Relaxed structures: In0.9375Ga0.0625As/In0.5Al0.5As0.9375Sb0.0625 on GaSb(001)

Each layer is strained to the substrate's lattice, and an alloy is one quasirandom cell.

A superlattice of the two layers (Al10As47GaIn37Sb), relaxed in r2SCAN:
96
Lattice="8.6394 0 0 0 8.6394 0 0 0 35.026" pbc="T T T"
In 0.025 8.62 0.733
In 0.025 4.338 0.776
In 4.297 4.354 0.816
In 4.298 8.605 0.807
As 2.141 0.008 2.312
As 2.15 4.312 2.33
As 6.491 4.339 2.268
As 6.5 8.62 2.25
In 2.154 2.155 3.848
In 6.486 2.155 3.754
In 2.15 6.485 3.806
In 6.49 6.485 3.786
As 4.355 2.158 5.315
As 8.603 2.159 5.326
As 4.327 6.482 5.282
As 8.633 6.481 5.302
In 4.349 4.34 6.809
In 8.61 4.337 6.819
In 4.349 8.621 6.81
In 8.61 8.623 6.819
As 2.161 0.003 8.271
As 2.16 4.318 8.276
As 6.479 4.421 8.374
As 6.478 8.54 8.37
In 2.158 2.157 9.773
In 6.481 2.157 9.773
In 2.157 6.483 9.769
Ga 6.482 6.484 9.773
As 4.422 6.483 11.169
As 8.536 6.491 11.185
As 8.637 2.149 11.272
As 4.321 2.157 11.259
In 4.348 4.343 12.713
In 8.611 4.341 12.719
In 4.347 8.617 12.725
In 8.61 8.618 12.763
As 2.163 4.34 14.181
As 2.179 8.621 14.222
As 6.458 0.009 14.293
As 6.476 4.311 14.252
In 2.183 2.178 15.697
In 2.182 6.463 15.73
In 6.452 2.177 15.797
In 6.455 6.463 15.756
As 0.033 2.156 17.221
As 0.007 6.484 17.197
As 4.28 2.256 17.312
As 4.31 6.382 17.287
In 0.03 4.334 18.698
Al 4.296 4.334 18.678
In 0.031 8.625 18.712
In 4.292 8.624 18.712
As 6.369 4.32 20.033
As 2.277 4.418 20.13
As 6.483 0.002 20.166
As 2.159 8.544 20.263
In 2.184 2.2 21.602
In 6.448 2.202 21.597
Al 2.194 6.442 21.582
In 6.438 6.439 21.601
As 0.111 6.361 22.942
As 4.317 2.159 23.139
As 8.635 2.264 23.071
As 4.199 6.476 23.055
Al 4.285 4.327 24.359
Al 0.035 4.351 24.384
In 0.039 8.595 24.401
Al 4.284 8.628 24.367
As 6.458 4.413 25.598
As 2.182 4.302 25.716
As 6.348 8.55 25.714
As 2.297 0.017 25.833
Al 2.296 6.444 27.023
Al 6.329 6.442 27.008
Al 2.203 2.196 27.11
In 6.438 2.199 27.1
Sb 8.63 6.485 28.323
As 0.113 2.162 28.436
As 4.314 6.355 28.458
As 4.206 2.272 28.565
Al 4.286 4.342 29.942
In 4.284 8.606 29.909
In 0.048 0.05 29.991
In 0.044 4.277 29.985
As 6.37 4.305 31.297
As 6.463 0.02 31.383
As 2.279 4.425 31.425
As 2.189 8.54 31.512
In 6.464 6.459 32.827
In 2.206 2.184 32.865
In 6.431 2.187 32.862
Al 2.185 6.46 32.862
As 0.101 6.458 34.221
As -0.001 2.179 34.3
As 4.226 6.476 34.271
As 4.319 2.164 34.404
